Relaxed structures: amorphous Ge11Sb8Se81

A learned potential made each cell by melting and quenching, and DFT then relaxed it at 0 K.

A cell of the glass, with its volume free (Ge11Sb8Se81), relaxed in r2SCAN+rVV10:
100
Lattice="14.4761 0 0 0 14.4761 0 0 0 14.4761" pbc="T T T"
Se 9.635 10.046 0.024
Se 13.716 9.809 0.104
Se 13.661 1.471 0.289
Se 4.387 3.842 0.5
Se 8.698 12.2 0.549
Se 0.239 4.87 0.736
Se 2.506 8.873 0.868
Se 8.233 5.17 1.199
Se 1.299 1.749 1.299
Se 12.044 12.665 1.427
Se 1.503 12.349 1.636
Se 9.02 1.514 2.333
Sb 1.326 6.264 2.71
Se 3.856 9.494 2.693
Se 3.856 3.699 2.779
Se 7.56 6.712 2.832
Ge 1.232 14.39 2.802
Se 7.026 0.448 2.942
Se 12.295 10.84 2.942
Sb 9.757 8.094 3.112
Se 7.863 9.82 3.209
Se 13.615 7.564 3.349
Ge 2.666 11.422 3.478
Se 10.688 0.501 3.626
Se 4.484 12.929 3.843
Se 5.862 3.792 4.033
Se 8.883 11.838 3.984
Se 11.604 4.356 4.073
Se 13.907 0.02 4.296
Se 3.083 0.27 4.309
Se 0.915 4.619 4.674
Se 6.302 1.652 4.838
Se 10.972 11.365 4.844
Ge 13.333 5.802 4.908
Se 1.248 11.074 5.347
Se 9.961 7.745 5.744
Se 10.139 1.097 5.814
Se 5.467 10.165 5.806
Se 8.67 5.75 5.947
Se 2.681 8.095 5.857
Se 4.459 6.644 5.953
Ge 11.251 3.2 6.119
Se 6.462 8.102 6.233
Sb 0.878 13.514 6.267
Se 13.503 2.701 6.84
Se 12.877 6.712 7.085
Se 4.769 13.418 7.422
Se 8.443 11.93 7.477
Se 13.034 13.058 7.529
Se 9.859 4.58 7.559
Ge 6.117 11.501 7.666
Se 2.506 2.334 8.034
Se 1.682 8.192 8.005
Se 5.944 4.15 8.211
Se 0.435 6.213 8.152
Se 4.815 2.029 8.274
Se 13.571 10.923 8.413
Se 11.377 10.027 8.489
Se 9.373 1.756 8.853
Sb 3.83 5.488 8.94
Se 13.415 1.729 8.974
Se 2.072 11.743 9.131
Se 8.474 8.388 9.281
Se 10.231 14.178 9.69
Se 8.438 12.702 9.759
Se 5.709 10.792 9.885
Se 7.33 6.5 10.03
Se 5.134 7.417 10.04
Sb 4.232 12.959 9.985
Ge 1.938 2.774 10.363
Se 14.141 3.483 10.402
Se 10.325 4.954 10.895
Ge 11.267 9.825 10.857
Ge 9.242 2.836 10.99
Se 13.014 8.18 11.061
Se 3.419 4.306 11.298
Se 9.045 9.266 11.442
Sb 1.128 11.044 11.438
Se 0.085 14.249 11.365
Se 6.929 2.953 11.518
Se 2.382 8.672 11.628
Se 2.173 0.796 11.712
Se 11.826 11.932 11.885
Se 6.731 13.893 12.315
Se 10.43 1.403 12.514
Sb 11.946 4.646 12.928
Se 3.218 11.996 12.851
Ge 13.253 7.805 13.402
Ge 3.616 9.709 13.357
Se 0.749 6.413 13.507
Se 7.724 6.2 13.575
Se 5.908 9.181 13.638
Se 13.868 13.922 13.646
Sb 7.091 1.594 13.713
Se 5.495 6.799 13.811
Se 4.524 1.659 14.132
Ge 11.749 11.074 14.108
Se 6.571 12.367 14.115
Se 10.369 3.063 14.235
Se 11.327 6.781 14.31

A cell of the glass, with its volume free (Ge11Sb8Se81), relaxed in r2SCAN+rVV10:
100
Lattice="14.5861 0 0 0 14.5861 0 0 0 14.5861" pbc="T T T"
Se 5.654 10.389 0.027
Se 0.192 9.644 0.499
Sb 7.034 4.207 0.656
Se 7.612 6.761 0.751
Se 3.685 10.831 1.177
Se 10.927 10.245 1.254
Se 11.641 6.652 1.37
Se 14.329 0.01 1.705
Se 3.769 7.223 2.136
Se 13.246 12.607 2.249
Se 4.309 13.983 2.176
Se 10.017 14.517 2.248
Se 10.32 8.33 2.424
Se 5.012 1.646 2.5
Se 0.328 10.917 2.461
Ge 7.044 6.774 3.025
Se 9.049 1.906 3.138
Se 5 5.518 3.163
Se 12.536 5.685 3.267
Se 1.419 4.673 3.583
Se 6.839 9.077 3.592
Se 7.09 13.159 3.577
Se 0.299 1.075 3.735
Ge 6.93 0.946 3.776
Se 0.093 6.599 3.762
Se 2.638 13.663 3.766
Se 2.975 8.351 4.044
Se 9.429 13.095 4.014
Se 12.973 2.432 4.189
Se 8.658 5.597 4.303
Se 12.791 9.472 4.375
Ge 5.064 8.783 5.138
Se 1.206 3.644 5.678
Se 11.888 1.206 5.864
Se 6.451 1.9 5.917
Se 13.914 10.898 5.854
Se 3.644 14.232 5.871
Se 11.227 8.613 5.965
Se 12.118 12.393 6.134
Se 4.574 10.77 6.289
Se 11.398 5.001 6.442
Se 8.388 10.982 6.406
Se 3.337 4.096 6.643
Sb 8.227 6.829 6.579
Se 5.614 6.981 6.561
Se 8.533 1.265 6.88
Ge 10.687 10.7 7.003
Se 2.06 13.028 7.051
Se 0.101 7.207 7.268
Se 0.234 14.558 7.256
Sb 11.452 2.827 7.892
Se 7.803 4.607 7.89
Ge 13.015 5.73 8.021
Se 7.488 11.867 8.38
Sb 5.556 10.06 8.607
Se 13.825 3.614 8.755
Se 3.161 4.833 8.83
Se 3.303 7.213 9.037
Se 10.548 14.182 9.031
Se 1.194 10.268 9.074
Sb 8.027 0.34 9.301
Se 11.195 10.293 9.266
Se 0.008 0.047 9.567
Se 6.491 5.564 9.566
Sb 0.845 7.752 9.7
Se 11.923 6.924 9.787
Se 2.354 0.955 9.962
Se 4.491 11.952 10.032
Se 4.932 2.082 10.395
Ge 10.543 12.266 10.445
Se 8.672 2.606 10.506
Se 10.614 5.096 10.458
Se 8.739 8.586 10.742
Ge 2.576 10.871 10.899
Sb 8.206 6.115 11.427
Se 8.322 12.144 11.376
Sb 12.454 2.353 11.805
Se 13.299 10.393 11.824
Se 6.782 9.271 11.878
Ge 1.785 1.92 12.036
Se 1.686 4.316 11.959
Se 5.835 7.145 12.308
Se 2.821 8.97 12.345
Se 12.142 12.311 12.28
Se 1.81 12.431 12.526
Ge 5.124 2.223 12.668
Ge 8.889 2.055 12.773
Se 11.988 8.529 12.809
Se 14.359 0.976 12.879
Se 12.863 4.64 13.098
Se 10.825 0.84 13.34
Se 5.163 4.507 13.463
Se 9.188 4.238 13.731
Se 10.175 9.623 13.664
Se 3.265 1.249 13.788
Se 8.481 12.474 13.794
Se 6.969 1.158 13.855
Se 0.444 4.464 13.951
Ge 2.084 10.552 13.971
Se 6.197 12.659 13.982

A cell of the glass, with its volume free (Ge11Sb8Se81), relaxed in r2SCAN+rVV10:
100
Lattice="14.4667 0 0 0 14.4667 0 0 0 14.4667" pbc="T T T"
Se 4.646 14.253 0.013
Se 6.922 2.802 0.309
Se 10.135 4.896 0.378
Se 3.322 10.517 0.431
Se 13.241 14.003 0.391
Se 6.78 6.721 0.479
Sb 0.61 8.437 0.722
Se 3.189 1.43 0.937
Se 8.829 14.365 0.971
Sb 5.64 11.701 1.767
Se 12.046 2.397 1.868
Se 0.962 4.62 1.949
Se 0.427 10.644 2.112
Se 13.09 7.458 2.193
Se 4.167 8.026 2.38
Se 8.083 12.725 2.455
Se 6.2 9.291 2.693
Se 11.116 10.728 2.773
Se 9.583 8.98 3
Ge 13.795 3.311 3.088
Se 4.984 4.325 3.054
Ge 13.139 9.553 3.279
Se 3.534 12.151 3.69
Se 0.976 1.688 3.76
Se 7.224 1.485 3.921
Se 8.903 4.89 4.05
Se 4.182 6.354 4.017
Se 13.304 13.227 4.101
Sb 0.844 5.914 4.274
Ge 6.852 3.787 4.441
Sb 10.752 13.672 4.592
Se 13.007 4.717 4.783
Se 3.719 13.932 5.059
Ge 8.875 9.425 5.249
Se 1.612 9.98 5.198
Se 14.317 0.448 5.382
Se 7.859 11.536 5.526
Se 10.647 1.565 5.647
Se 13.745 9.465 5.6
Se 7.245 7.804 5.82
Se 8.372 0.954 5.913
Se 2.044 4.187 5.87
Ge 8.858 6.06 6.108
Se 11.062 6.912 6.261
Sb 5.482 10.832 6.459
Se 6.088 4.191 6.677
Se 10.773 9.24 6.697
Se 11.245 12.348 6.821
Se 5.138 13.362 6.918
Se 3.282 7.36 7.233
Se 1.473 5.854 7.422
Se 2.18 10.526 7.394
Se 1.032 12.604 7.742
Se 8.129 4.562 7.801
Se 13.175 3.258 7.904
Se 9.361 12.752 8.185
Se 2.578 1.562 8.506
Se 13.339 1.131 8.904
Se 4.64 6.691 9.043
Se 7.866 9.2 8.951
Se 5.952 10.591 9.058
Se 11.847 4.591 9.35
Se 13.724 8.455 9.465
Se 10.116 1.503 9.56
Se 12.846 10.635 9.655
Se 4.095 2.845 9.753
Se 0.215 12.084 9.873
Se 6.681 0.273 9.952
Ge 0.855 1.69 10.14
Se 10.425 13.683 10.064
Sb 3.407 8.521 10.402
Se 9.437 10.263 10.377
Se 8.18 1.967 10.74
Se 0.921 3.98 10.847
Se 4.962 1.213 11.199
Ge 13.098 4.255 11.361
Se 8.411 6.187 11.42
Se 6.341 4.985 11.515
Se 3.475 11.891 11.51
Se 10.519 8.575 11.61
Ge 14.224 7.833 11.729
Se 1.938 6.972 11.944
Se 1.088 0.447 12.139
Se 5.355 8.473 12.105
Se 12.051 2.391 12.407
Se 12.913 13.098 12.717
Se 12.82 6.17 12.751
Ge 4.768 10.54 12.975
Se 13.913 9.661 13.209
Se 9.313 13.641 13.235
Se 10.934 11.948 13.28
Se 2.827 2.878 13.554
Ge 8.804 6.555 13.748
Sb 2.482 12.94 13.669
Se 9.071 3.076 13.808
Se 6.665 11.64 13.807
Ge 5.97 4.79 13.861
Se 9.888 8.649 13.894
Sb 13.77 2.027 14.324
Se 3.654 4.945 14.29

A cell of the glass, with its volume free (Ge11Sb8Se81), relaxed in r2SCAN+rVV10:
100
Lattice="14.5986 0 0 0 14.5986 0 0 0 14.5986" pbc="T T T"
Se 10.856 2.991 0.028
Ge 6.877 7.509 0.009
Se 13.748 1.331 0.08
Se 0.516 9.541 0.055
Se 4.635 0.077 0.176
Se 8.692 6.046 0.336
Sb 0.599 3.391 0.743
Se 5.401 12.515 0.681
Se 8.841 12.721 0.684
Se 12.15 4.904 0.801
Se 10.782 14.066 0.935
Se 2.483 8.885 1.153
Se 5.684 3.807 1.347
Se 2.296 6.55 1.511
Se 13.416 10.225 1.514
Se 12.129 8.215 1.79
Se 5.779 8.37 1.919
Sb 6.835 1.829 2.671
Se 1.823 2.131 2.732
Se 9.285 2.754 2.679
Se 8.837 9.381 2.838
Se 8.534 11.727 2.794
Se 10.256 0.596 2.918
Se 0.715 6.525 3.242
Sb 5.656 6.189 3.403
Se 10.975 8.867 3.687
Se 8.255 5.957 3.801
Se 3.914 10.992 3.805
Se 14.548 1.284 3.908
Se 12.876 2.921 3.908
Se 4.306 14.528 4.022
Se 12.159 12.817 4.203
Se 0.159 9.787 4.285
Se 6.437 13.826 4.742
Se 6.412 2.986 4.991
Se 1.74 6.291 5.34
Se 12.488 6.34 5.266
Sb 6.016 11.257 5.304
Ge 13.886 11.692 5.421
Sb 4.037 2.064 5.522
Se 5.712 7.918 5.529
Ge 13.432 4.238 5.831
Ge 2.724 11.343 5.821
Se 1.156 13.142 5.813
Se 1.228 4.067 5.923
Ge 7.733 6.783 5.956
Se 10.019 1.076 6.153
Se 1.472 9.365 6.243
Ge 10.962 13.507 6.154
Se 9.058 12.224 6.823
Se 9.428 8.172 6.889
Ge 11.12 6.528 7.222
Se 4.458 11.662 7.384
Se 7.186 5.029 7.513
Se 12.831 11.035 7.461
Se 10.329 4.305 7.621
Sb 8.221 14.552 7.703
Se 4.37 0.931 7.861
Se 12.562 3.567 7.948
Se 12.523 13.315 7.919
Se 2.097 1.172 8.277
Se 5.446 8.526 8.426
Se 3.053 4.833 8.467
Se 14.496 6.461 8.698
Se 12.316 7.307 9.123
Ge 6.31 6.441 9.216
Se 1.248 8.245 9.307
Se 1.878 3.168 9.602
Se 9.671 14.387 9.893
Se 6.779 2.401 9.992
Se 0.232 11.766 10.114
Se 4.482 5.389 10.344
Se 8.738 10.836 10.449
Se 8.157 6.855 10.675
Se 5.156 9.253 10.7
Se 10.886 9.881 10.841
Se 2.179 12.837 10.775
Ge 8.729 1.586 11.106
Se 10.152 3.476 11.16
Se 13.032 12.96 11.157
Ge 7.457 9.034 11.316
Se 5.747 13.045 11.383
Se 5.135 2.344 11.696
Se 0.909 8.28 11.664
Se 14.194 4.88 12.312
Se 1.811 1.134 12.406
Se 11.805 2.479 12.541
Se 1.576 6.208 12.476
Ge 5.907 0.347 12.781
Se 11.492 10.064 13.035
Se 2.339 11.927 12.957
Sb 4.846 11.266 13.056
Se 8.201 0.804 13.304
Se 12.859 12.124 13.272
Se 12.478 6.06 13.412
Se 5.344 6.214 13.35
Se 7.794 9.465 13.63
Se 2.661 2.919 13.751
Sb 7.106 4.304 13.775
Se 0.921 14.455 14.128

A cell of the glass, with its volume free (Ge11Sb8Se81), relaxed in r2SCAN+rVV10:
100
Lattice="14.4975 0 0 0 14.4975 0 0 0 14.4975" pbc="T T T"
Ge 13.114 7.247 0.228
Se 7.153 1.965 0.617
Se 12.485 1.605 0.761
Se 7.557 8.501 0.818
Se 7.585 4.274 0.919
Se 1.244 3.095 0.976
Se 5.096 12.814 1.144
Se 0.635 10.077 1.17
Se 9.799 11.147 1.21
Se 12.932 9.301 1.433
Se 12.404 5.432 1.564
Se 3.058 4.42 1.651
Ge 1.523 6.253 1.821
Se 9.584 8.826 1.923
Sb 1.874 0.193 2.108
Se 11.292 2.534 2.556
Se 6.658 12.347 2.839
Se 4.196 1.002 2.938
Se 10.435 12.559 2.932
Se 5.973 6.502 3.031
Se 2.549 7.995 3.046
Se 12.804 12.287 3.086
Se 14.081 5.815 3.159
Se 9.501 5.359 3.6
Se 0.371 1.511 3.792
Se 1.781 12.622 3.868
Se 6.083 10.313 4.028
Sb 7.1 4.498 4.316
Se 11.646 1.067 4.44
Ge 4.051 6.717 4.376
Se 9.923 10.026 4.769
Sb 4.495 13.847 4.936
Se 3.566 4.603 5.337
Ge 12.985 11.747 5.42
Ge 1.037 14.326 5.351
Se 10.494 6.327 5.494
Se 0.052 9.915 5.535
Se 6.435 1.082 5.637
Se 8.326 14.141 5.789
Se 9.888 1.45 5.892
Se 9.092 8.149 5.945
Se 7.057 10.899 6.055
Se 4.393 8.088 6.244
Se 10.853 11.451 6.429
Se 2.889 0.567 6.619
Se 13.666 13.657 6.677
Se 7.323 5.343 6.751
Se 14.259 4.783 6.917
Sb 4.802 5.73 7.401
Se 5.087 11.28 7.414
Ge 0.654 10.128 7.823
Se 1.304 3.47 8.091
Se 2.196 11.879 8.328
Se 11.161 3.643 8.356
Sb 7.438 2.152 8.501
Se 1.417 7.957 8.52
Se 4.858 2.754 8.572
Se 11.735 7.285 8.631
Se 0.139 1.556 8.683
Ge 12.899 5.221 8.83
Se 13.225 10.811 9.033
Se 10.57 14.247 9.098
Se 8.499 10.853 9.221
Se 6.683 14.217 9.262
Se 6.328 7.93 9.545
Se 9.562 4.691 9.808
Sb 5.957 10.554 9.761
Ge 8.652 13.122 9.972
Ge 12.897 8.742 10.112
Se 3.198 5.616 10.524
Se 1.285 12.39 10.512
Sb 13.075 2.301 10.728
Se 0.58 8.04 10.72
Se 12.171 13.518 10.669
Se 8.317 2.969 10.843
Se 4.45 3.63 10.764
Se 13.961 4.732 10.889
Se 3.568 0.499 11.233
Ge 4.842 7.213 11.305
Se 3.171 12.685 11.819
Se 5.712 0.859 11.992
Se 11.597 9.252 12.025
Sb 8.261 6.539 12.195
Se 3.511 9.044 12.165
Se 8.746 13.14 12.371
Se 0.418 1.365 12.452
Ge 10.983 13.835 12.734
Se 11.743 7.028 12.752
Se 5.888 6.008 13.049
Se 1.678 3.201 13.109
Se 8.242 9.001 13.121
Se 0.7 10.647 13.413
Se 14.448 12.885 13.465
Se 10.855 1.583 13.551
Se 5.826 11.429 13.882
Se 5.063 1.916 14.104
Se 9.366 5.144 14.137
Se 0.871 6.762 14.104
Se 12.191 12.356 14.145
Se 4.51 9.479 14.227

A cell of the glass, with its volume free (Ge11Sb8Se81), relaxed in r2SCAN+rVV10:
100
Lattice="14.4711 0 0 0 14.4711 0 0 0 14.4711" pbc="T T T"
Ge 4.14 5.439 0.195
Se 8.768 0.722 0.423
Se 13.261 11.823 0.4
Se 5.1 10.488 0.477
Se 5.339 13.947 0.54
Ge 10.871 8.969 0.684
Se 0.841 4.117 0.762
Se 2.726 7.267 0.86
Se 10.121 6.784 1.052
Se 6.048 2.714 1.242
Ge 4.889 8.21 1.158
Se 2.906 10.941 1.18
Se 7.625 13.361 1.261
Se 2.222 0.516 1.397
Se 7.953 4.162 1.414
Sb 14.416 1.819 1.613
Se 11.454 3.215 2.037
Se 4.276 3.965 2.082
Ge 9.257 2.329 2.227
Se 13.855 7.088 2.501
Se 11.272 10.29 2.633
Se 7.688 7.947 3.175
Se 0.276 10.924 3.353
Se 5.326 7.917 3.481
Ge 13.169 9.139 3.499
Se 12.667 14.216 3.781
Se 0.093 2.986 3.899
Se 5.798 0.083 4.229
Se 9.138 1.547 4.402
Sb 11.913 2.213 4.425
Se 6.814 4.444 4.472
Se 3.636 11.399 4.5
Se 8.931 5.488 4.644
Se 1.947 9.832 4.697
Se 4.254 1.66 4.917
Sb 13.627 6.025 4.874
Se 8.503 9.242 4.932
Se 2.2 0.356 5.004
Se 1.756 6.135 5.135
Se 12.868 8.429 5.715
Se 9.839 12.225 5.686
Ge 11.935 13.371 5.867
Se 2.977 12.982 6.149
Se 6.373 13.348 6.248
Se 9.989 4.294 6.435
Se 5.955 4.582 6.636
Se 1.936 4.34 6.653
Se 3.854 8.095 6.652
Se 13.554 11.85 6.808
Sb 8.207 7.523 6.922
Se 8.537 13.736 7.013
Se 13.876 1.393 7.259
Se 11.56 0.752 7.369
Se 6.168 2.335 7.457
Se 10.481 6.324 7.558
Se 1.773 8.214 7.864
Se 5.357 9.204 8.06
Se 9.097 9.59 8.26
Se 8.053 2.114 8.79
Se 12.874 4.45 8.921
Sb 1.911 5.393 9.045
Se 13.577 12.745 8.97
Se 4.532 5.383 9.265
Se 13.315 8.061 9.292
Ge 14.137 2.488 9.365
Se 2.793 11.743 9.547
Se 2.008 2.703 9.595
Se 11.38 12.564 9.691
Ge 5.216 7.575 9.843
Ge 2.211 9.468 9.903
Se 7.794 12.207 10.229
Se 7.438 6.816 10.323
Se 8.922 8.621 10.432
Ge 13.045 6.096 10.684
Se 14.444 9.518 10.755
Se 7.277 2.673 10.964
Se 5.008 14.344 11.031
Se 6.332 10.666 11.188
Se 13.532 1.273 11.319
Se 11.301 10.753 11.25
Se 11.184 1.059 11.386
Se 3.687 8.422 11.487
Se 9.039 4.118 11.57
Sb 4.138 12.06 11.781
Se 11.046 6.362 11.911
Se 8.536 13.448 12.075
Se 0.368 6.009 12.167
Se 3.821 4.315 12.63
Se 10.431 2.719 12.87
Sb 1.404 3.357 12.851
Ge 10.176 11.941 12.977
Se 0.414 12.12 13.1
Se 5.335 0.908 13.231
Se 1.672 0.608 13.619
Se 1.575 10.216 13.798
Se 12.933 8.64 14.045
Se 9.088 10.12 14.081
Sb 12.35 6.082 14.176
Se 6.17 6.679 14.326
Se 11.553 13.313 14.423
